Relaxed structures from a DFT study of P on Ge's site next to interstitial F in Ge (Fd-3m)

They can include metastable forms and reference structures, such as a clean host or a free molecule. Learned potentials proposed many of the starting structures, and made any amorphous part.

A periodic cell (FGe255P), relaxed in HSE06:
257
Lattice="-11.372 11.372 11.372 11.372 -11.372 11.372 11.372 11.372 -11.372" pbc="T T T"
Ge 12.793 7.113 -7.113
Ge 9.95 9.952 -7.108
Ge 7.123 12.799 -7.095
Ge 8.525 5.689 -5.689
Ge 14.209 5.692 -5.692
Ge 11.37 8.53 -5.688
Ge 8.537 11.374 -5.68
Ge 5.689 14.218 -5.684
Ge 7.104 4.267 -4.267
Ge 12.792 4.27 -4.271
Ge 18.471 4.257 -4.257
Ge 9.944 7.113 -4.266
Ge 15.635 7.107 -4.267
Ge 7.094 9.955 -4.277
Ge 4.268 12.798 -4.261
Ge 11.369 5.691 -2.853
Ge 8.517 8.533 -2.852
Ge 8.526 2.846 -2.846
Ge 14.203 2.842 -2.842
Ge 5.683 5.686 -2.843
Ge 2.842 8.529 -2.839
Ge 14.214 8.527 -2.844
Ge 5.684 11.373 -2.842
Ge 2.843 14.214 -2.842
Ge 7.103 1.426 -1.426
Ge 12.71 1.443 -1.444
Ge 18.485 1.419 -1.419
Ge 4.262 4.265 -1.423
Ge 9.938 4.281 -1.428
Ge 15.633 4.271 -1.419
Ge 1.421 7.109 -1.419
Ge 7.1 7.113 -1.424
Ge 12.787 7.109 -1.423
Ge 4.263 9.953 -1.42
Ge 9.943 9.951 -1.426
Ge 1.423 12.793 -1.42
Ge 7.107 12.794 -1.42
Ge 4.265 15.637 -1.42
F 15.529 1.314 -1.314
Ge 14.353 0.139 -0.139
Ge 2.84 0.004 -0.005
Ge 8.517 0 0
Ge 19.91 0.004 -0.004
Ge -0.003 2.844 0.001
Ge 5.684 2.842 -0.001
Ge 17.056 2.842 0.012
Ge 11.343 2.86 0.003
Ge 2.842 5.685 0
Ge 8.522 5.694 -0.003
Ge 14.218 5.695 -0.004
Ge 0.004 8.534 0.002
Ge 5.683 8.531 0.001
Ge 11.368 8.531 -0.004
Ge 2.847 11.377 0.002
Ge 8.527 11.372 0
Ge 0.001 14.213 0.001
Ge 5.691 14.22 0.001
Ge 2.842 17.057 0
Ge 1.419 -1.417 1.417
Ge 7.101 -1.423 1.423
P 12.817 -1.398 1.398
Ge 18.479 -1.416 1.416
Ge -1.421 1.423 1.427
Ge 4.262 1.421 1.419
Ge 9.96 1.401 1.412
Ge 1.42 4.264 1.422
Ge 7.119 4.252 1.417
Ge 12.798 4.265 1.416
Ge -1.417 7.113 1.422
Ge 4.268 7.101 1.42
Ge 9.951 7.108 1.42
Ge 1.425 9.955 1.423
Ge 7.107 9.95 1.422
Ge 4.269 12.798 1.424
Ge 1.42 15.636 1.422
Ge -1.422 18.48 1.42
Ge 15.658 1.443 1.504
Ge 2.84 -2.838 2.838
Ge 8.515 -2.849 2.849
Ge 14.159 -2.812 2.812
Ge 19.898 -2.839 2.838
Ge 11.403 -0.056 2.811
Ge 0.001 0.004 2.846
Ge 5.681 0 2.843
Ge 2.841 2.841 2.841
Ge 8.541 2.825 2.849
Ge -2.839 2.853 2.845
Ge 0 5.688 2.844
Ge 5.694 5.675 2.839
Ge 11.376 5.684 2.838
Ge -2.842 8.53 2.844
Ge 2.846 8.526 2.841
Ge 8.53 8.528 2.842
Ge -0.004 11.376 2.841
Ge 5.686 11.371 2.845
Ge 2.842 14.216 2.845
Ge 8.528 14.211 2.842
Ge -0.002 17.06 2.842
Ge 5.682 17.058 2.842
Ge 17.074 -0.003 2.871
Ge 14.211 2.86 2.871
Ge 7.1 -4.271 4.271
Ge 12.772 -4.258 4.258
Ge 18.477 -4.261 4.26
Ge 4.261 -1.421 4.263
Ge 9.956 -1.443 4.258
Ge 15.615 -1.412 4.254
Ge 1.422 1.426 4.271
Ge 7.105 1.418 4.265
Ge 12.802 1.401 4.254
Ge -1.417 4.266 4.271
Ge 4.266 4.258 4.258
Ge 9.954 4.262 4.26
Ge 15.642 4.281 4.277
Ge -4.264 7.113 4.271
Ge 1.422 7.108 4.264
Ge 7.108 7.101 4.259
Ge 12.794 7.108 4.264
Ge 4.265 9.945 4.263
Ge -1.421 9.952 4.264
Ge 9.955 9.95 4.259
Ge 1.415 12.795 4.263
Ge 7.109 12.792 4.265
Ge -1.428 15.638 4.259
Ge 4.263 15.639 4.265
Ge 8.521 -5.693 5.693
Ge 14.215 -5.676 5.676
Ge 5.681 -2.842 5.686
Ge 11.366 -2.849 5.699
Ge 17.039 -2.849 5.673
Ge 2.842 0 5.687
Ge 8.539 0.001 5.676
Ge 14.215 0 5.697
Ge 5.686 2.841 5.686
Ge 11.365 2.825 5.673
Ge 0.003 2.852 5.697
Ge -2.841 5.689 5.689
Ge 2.845 5.68 5.678
Ge 8.531 5.683 5.683
Ge 14.217 5.694 5.692
Ge -5.678 8.533 5.697
Ge 0.004 8.533 5.688
Ge 5.695 8.527 5.681
Ge 11.372 8.528 5.684
Ge -2.85 11.374 5.678
Ge 2.846 11.376 5.677
Ge 8.534 11.366 5.68
Ge -0.003 14.225 5.681
Ge 5.681 14.21 5.682
Ge 12.79 -7.1 7.099
Ge 9.943 -4.271 7.114
Ge 15.632 -4.265 7.109
Ge 1.42 -1.422 7.108
Ge 7.115 -1.425 7.099
Ge 12.791 -1.423 7.113
Ge -1.416 1.424 7.114
Ge 4.265 1.42 7.107
Ge 9.949 1.418 7.109
Ge -4.263 4.267 7.11
Ge 1.425 4.277 7.12
Ge 7.109 4.262 7.105
Ge 12.797 4.252 7.095
Ge -7.106 7.113 7.114
Ge -1.418 7.111 7.11
Ge 4.27 7.095 7.091
Ge 9.955 7.101 7.106
Ge -4.253 9.955 7.12
Ge 1.426 9.956 7.107
Ge 7.113 9.95 7.101
Ge -1.434 12.799 7.091
Ge 4.261 12.791 7.101
Ge 9.949 12.792 7.105
Ge 8.532 -8.534 8.533
Ge 14.213 -8.524 8.523
Ge 5.681 -5.682 8.533
Ge 11.372 -5.686 8.532
Ge 8.528 -2.842 8.533
Ge 0.001 -0.001 8.531
Ge 5.691 -0.001 8.523
Ge 11.371 0 8.533
Ge -2.844 2.843 8.531
Ge 2.843 2.842 8.53
Ge 8.528 2.841 8.529
Ge -5.686 5.686 8.531
Ge -0.007 5.699 8.547
Ge 5.688 5.684 8.526
Ge 11.375 5.675 8.52
Ge -8.531 8.531 8.531
Ge -2.831 8.523 8.547
Ge 2.839 8.501 8.512
Ge 8.533 8.527 8.519
Ge -5.688 11.373 8.53
Ge -0.029 11.368 8.512
Ge 5.684 11.36 8.53
Ge 11.369 11.371 8.528
Ge 12.79 -9.946 9.946
Ge 4.269 -1.425 9.946
Ge 7.107 1.42 9.949
Ge 4.268 4.261 9.946
Ge 9.956 4.258 9.948
Ge 7.123 7.095 9.944
Ge 12.794 7.101 9.946
Ge 4.286 9.867 9.929
Ge 9.951 9.945 9.949
Ge 9.949 -7.105 9.951
Ge 7.109 -4.265 9.952
Ge 9.951 -1.421 9.953
Ge 1.423 1.42 9.951
Ge -1.423 4.263 9.954
Ge -4.267 7.107 9.954
Ge 1.43 7.118 9.971
Ge -7.11 9.953 9.951
Ge -1.412 9.96 9.971
Ge 8.534 -5.68 11.377
Ge 5.686 -2.845 11.373
Ge 2.847 -0.003 11.367
Ge 8.527 0 11.372
Ge 0 2.839 11.372
Ge 5.684 2.842 11.371
Ge -2.833 5.696 11.371
Ge 2.843 5.675 11.372
Ge 8.537 5.68 11.369
Ge -5.691 8.529 11.372
Ge 5.703 8.501 11.375
Ge 11.373 8.526 11.368
Ge 0.031 8.561 11.428
Ge 7.113 -7.102 12.794
Ge 4.265 -4.263 12.799
Ge 1.425 -1.423 12.789
Ge 7.107 -1.423 12.794
Ge -1.421 1.419 12.793
Ge 4.263 1.419 12.791
Ge 9.943 1.425 12.792
Ge -4.257 4.272 12.796
Ge 1.419 4.259 12.795
Ge 7.094 4.277 12.789
Ge -7.111 7.109 12.793
Ge -1.416 7.114 12.815
Ge 4.244 7.118 12.784
Ge 5.695 -5.681 14.217
Ge 2.846 -2.841 14.218
Ge 0.004 -0.003 14.21
Ge 5.683 -0.001 14.213
Ge 2.842 2.839 14.215
Ge 8.517 2.851 14.211
Ge -0.006 5.673 14.221
Ge 5.667 5.699 14.221
Ge 4.268 -1.421 15.643
Ge 1.421 1.419 15.635
Ge 7.1 1.423 15.63
Ge -1.429 4.258 15.643
Ge 4.26 4.262 15.637
Ge 2.842 -0.001 17.059
Ge 0 2.839 17.058
Ge 5.683 2.843 17.058
Ge 1.42 -1.422 18.479
Ge 4.262 1.422 18.479

A periodic cell (FGe255P), relaxed in r2SCAN:
257
Lattice="-11.3521 11.3521 11.3521 11.3521 -11.3521 11.3521 11.3521 11.3521 -11.3521" pbc="T T T"
Ge 12.77 7.1 -7.1
Ge 9.932 9.934 -7.095
Ge 7.111 12.777 -7.082
Ge 8.51 5.678 -5.678
Ge 14.184 5.682 -5.682
Ge 11.35 8.515 -5.677
Ge 8.522 11.354 -5.669
Ge 5.678 14.193 -5.673
Ge 7.091 4.259 -4.259
Ge 12.769 4.263 -4.263
Ge 4.253 7.094 -4.254
Ge 9.926 7.1 -4.258
Ge 15.607 7.094 -4.259
Ge 7.082 9.937 -4.268
Ge 12.77 9.932 -4.256
Ge 4.26 12.775 -4.252
Ge 18.439 4.249 -4.249
Ge 8.511 2.841 -2.841
Ge 14.177 2.837 -2.837
Ge 5.673 5.675 -2.837
Ge 11.349 5.681 -2.848
Ge 2.837 8.514 -2.833
Ge 8.502 8.518 -2.846
Ge 14.188 8.512 -2.839
Ge 5.674 11.353 -2.836
Ge 2.838 14.189 -2.836
Ge 7.09 1.423 -1.423
Ge 12.688 1.439 -1.439
Ge 18.453 1.416 -1.416
Ge 4.254 4.257 -1.419
Ge 9.92 4.273 -1.425
Ge 15.606 4.264 -1.416
Ge 1.418 7.096 -1.416
Ge 7.087 7.101 -1.42
Ge 12.765 7.096 -1.42
Ge 4.255 9.935 -1.416
Ge 9.926 9.934 -1.422
Ge 1.42 12.77 -1.416
Ge 7.094 12.771 -1.417
Ge 4.257 15.609 -1.417
F 15.504 1.314 -1.314
Ge 14.32 0.13 -0.13
Ge 2.834 0.004 -0.004
Ge 8.502 0 0
Ge 19.875 0.004 -0.003
Ge -0.003 2.839 0.001
Ge 5.674 2.837 0
Ge 17.027 2.837 0.013
Ge 11.323 2.854 0.004
Ge 2.837 5.674 0.001
Ge 8.507 5.684 -0.002
Ge 14.193 5.685 -0.003
Ge 0.004 8.519 0.003
Ge 5.673 8.516 0.002
Ge 11.348 8.515 -0.003
Ge 2.842 11.356 0.003
Ge 8.512 11.351 0.001
Ge 0.001 14.187 0.002
Ge 5.68 14.195 0.002
Ge 2.837 17.026 0.001
Ge 1.416 -1.415 1.415
Ge 7.089 -1.421 1.421
P 12.793 -1.397 1.397
Ge 18.446 -1.414 1.414
Ge -1.418 1.42 1.425
Ge 4.254 1.418 1.417
Ge 9.941 1.4 1.41
Ge 7.106 4.244 1.415
Ge 1.417 4.256 1.42
Ge 12.776 4.256 1.414
Ge -1.414 7.1 1.42
Ge 4.26 7.088 1.419
Ge 9.933 7.095 1.418
Ge 1.422 9.937 1.422
Ge 7.094 9.932 1.421
Ge 4.261 12.775 1.423
Ge 9.933 12.768 1.419
Ge 1.418 15.608 1.421
Ge -1.42 18.448 1.418
Ge 4.254 18.448 1.419
Ge 15.629 1.439 1.502
Ge 2.834 -2.833 2.833
Ge 8.5 -2.844 2.844
Ge 14.138 -2.81 2.81
Ge 19.863 -2.834 2.834
Ge 11.38 -0.052 2.81
Ge 0.001 0.004 2.842
Ge 5.671 0 2.838
Ge -2.834 2.848 2.841
Ge 2.836 2.835 2.837
Ge 8.525 2.82 2.845
Ge 0 5.677 2.84
Ge 5.683 5.664 2.835
Ge 11.356 5.673 2.834
Ge -2.837 8.515 2.84
Ge 2.841 8.51 2.837
Ge 8.515 8.512 2.838
Ge -0.004 11.356 2.837
Ge 5.676 11.351 2.841
Ge 2.836 14.191 2.841
Ge 8.513 14.186 2.838
Ge -0.002 17.029 2.838
Ge 5.671 17.028 2.838
Ge 17.044 -0.003 2.867
Ge 14.186 2.854 2.867
Ge 15.589 -1.41 4.249
Ge 12.78 1.4 4.249
Ge 7.087 -4.264 4.264
Ge 12.749 -4.253 4.253
Ge 18.444 -4.254 4.254
Ge 4.254 -1.419 4.257
Ge 9.937 -1.441 4.253
Ge 1.419 1.422 4.264
Ge 7.092 1.415 4.258
Ge 4.258 4.25 4.252
Ge -1.414 4.258 4.264
Ge 9.936 4.255 4.254
Ge 15.614 4.273 4.27
Ge -4.256 7.1 4.264
Ge 1.419 7.095 4.257
Ge 7.096 7.088 4.252
Ge 12.771 7.095 4.257
Ge -1.419 9.934 4.257
Ge 4.257 9.927 4.256
Ge 9.938 9.932 4.252
Ge 1.413 12.772 4.256
Ge 7.096 12.769 4.258
Ge -1.426 15.61 4.252
Ge 4.255 15.611 4.258
Ge 8.506 -5.684 5.684
Ge 14.191 -5.667 5.667
Ge 5.671 -2.838 5.676
Ge 11.346 -2.844 5.69
Ge 17.01 -2.845 5.665
Ge 2.837 -0.001 5.678
Ge 8.523 0.001 5.667
Ge 14.189 0 5.688
Ge 0.003 2.846 5.688
Ge 5.675 2.836 5.677
Ge 11.345 2.82 5.665
Ge -2.836 5.678 5.68
Ge 2.84 5.669 5.668
Ge 8.516 5.672 5.674
Ge 14.192 5.684 5.683
Ge -5.669 8.518 5.688
Ge 0.004 8.518 5.679
Ge 5.685 8.511 5.671
Ge 11.352 8.512 5.675
Ge 8.519 11.346 5.67
Ge -2.845 11.354 5.668
Ge 2.841 11.356 5.667
Ge -5.679 14.19 5.677
Ge -0.003 14.2 5.671
Ge 5.67 14.185 5.672
Ge 12.767 -7.088 7.088
Ge 9.925 -4.264 7.103
Ge 7.102 -1.423 7.088
Ge 12.769 -1.421 7.101
Ge -1.414 1.42 7.103
Ge 4.257 1.417 7.096
Ge 9.932 1.415 7.098
Ge 12.775 4.244 7.084
Ge -4.255 4.259 7.098
Ge 1.423 4.268 7.108
Ge 7.097 4.254 7.093
Ge -7.094 7.101 7.103
Ge -1.416 7.098 7.098
Ge 4.262 7.082 7.079
Ge 9.938 7.088 7.094
Ge -4.246 9.937 7.108
Ge 1.423 9.938 7.096
Ge 7.101 9.932 7.089
Ge 12.769 9.932 7.096
Ge -7.098 12.771 7.096
Ge -1.432 12.777 7.079
Ge 4.254 12.768 7.089
Ge 9.932 12.769 7.093
Ge 8.518 -8.519 8.519
Ge 14.188 -8.509 8.509
Ge 5.67 -5.672 8.519
Ge 11.352 -5.676 8.518
Ge 8.513 -2.838 8.518
Ge 0.001 -0.002 8.517
Ge 5.68 -0.002 8.509
Ge 11.351 0 8.519
Ge -2.84 2.837 8.517
Ge 2.838 2.836 8.516
Ge 8.513 2.836 8.515
Ge -5.677 5.675 8.517
Ge -0.008 5.687 8.532
Ge 5.678 5.673 8.512
Ge 11.355 5.664 8.506
Ge -8.516 8.516 8.517
Ge -2.827 8.507 8.532
Ge 2.834 8.486 8.498
Ge 8.518 8.511 8.504
Ge -0.029 11.349 8.498
Ge 5.675 11.339 8.515
Ge -5.678 11.353 8.516
Ge 11.349 11.351 8.513
Ge 12.767 -9.929 9.929
Ge 9.932 -7.093 9.935
Ge 7.096 -4.258 9.935
Ge 4.261 -1.423 9.929
Ge 9.933 -1.419 9.936
Ge 1.42 1.416 9.934
Ge 7.094 1.417 9.933
Ge 9.938 4.25 9.932
Ge -1.421 4.254 9.937
Ge 4.26 4.253 9.93
Ge -4.261 7.094 9.937
Ge 7.111 7.082 9.928
Ge 12.771 7.088 9.93
Ge -7.098 9.935 9.934
Ge 4.277 9.85 9.913
Ge 9.934 9.927 9.932
Ge 1.427 7.103 9.952
Ge -1.411 9.942 9.952
Ge 2.842 -0.003 11.348
Ge 11.353 8.51 11.349
Ge 8.519 -5.67 11.358
Ge 5.676 -2.84 11.353
Ge 8.512 -0.001 11.353
Ge -0.001 2.834 11.353
Ge 5.674 2.836 11.352
Ge -2.829 5.685 11.351
Ge 2.837 5.664 11.352
Ge 8.522 5.669 11.35
Ge -5.681 8.514 11.353
Ge 0.027 8.542 11.404
Ge 5.692 8.486 11.356
Ge 7.101 -7.089 12.773
Ge 4.257 -4.256 12.777
Ge 1.422 -1.421 12.767
Ge 7.094 -1.421 12.772
Ge 4.255 1.416 12.769
Ge 9.926 1.422 12.771
Ge -4.25 4.264 12.775
Ge 1.417 4.251 12.773
Ge 7.082 4.268 12.767
Ge -1.415 7.1 12.793
Ge 4.237 7.103 12.762
Ge 5.685 -5.671 14.193
Ge 2.841 -2.837 14.194
Ge 0.004 -0.003 14.185
Ge 5.673 -0.002 14.189
Ge 2.837 2.834 14.191
Ge 8.502 2.846 14.187
Ge -0.007 5.662 14.196
Ge 5.658 5.687 14.197
Ge 4.26 -1.418 15.616
Ge 1.418 1.416 15.609
Ge 7.087 1.42 15.604
Ge -1.427 4.249 15.617
Ge 4.253 4.254 15.61
Ge 2.837 -0.001 17.03
Ge 0 2.834 17.028
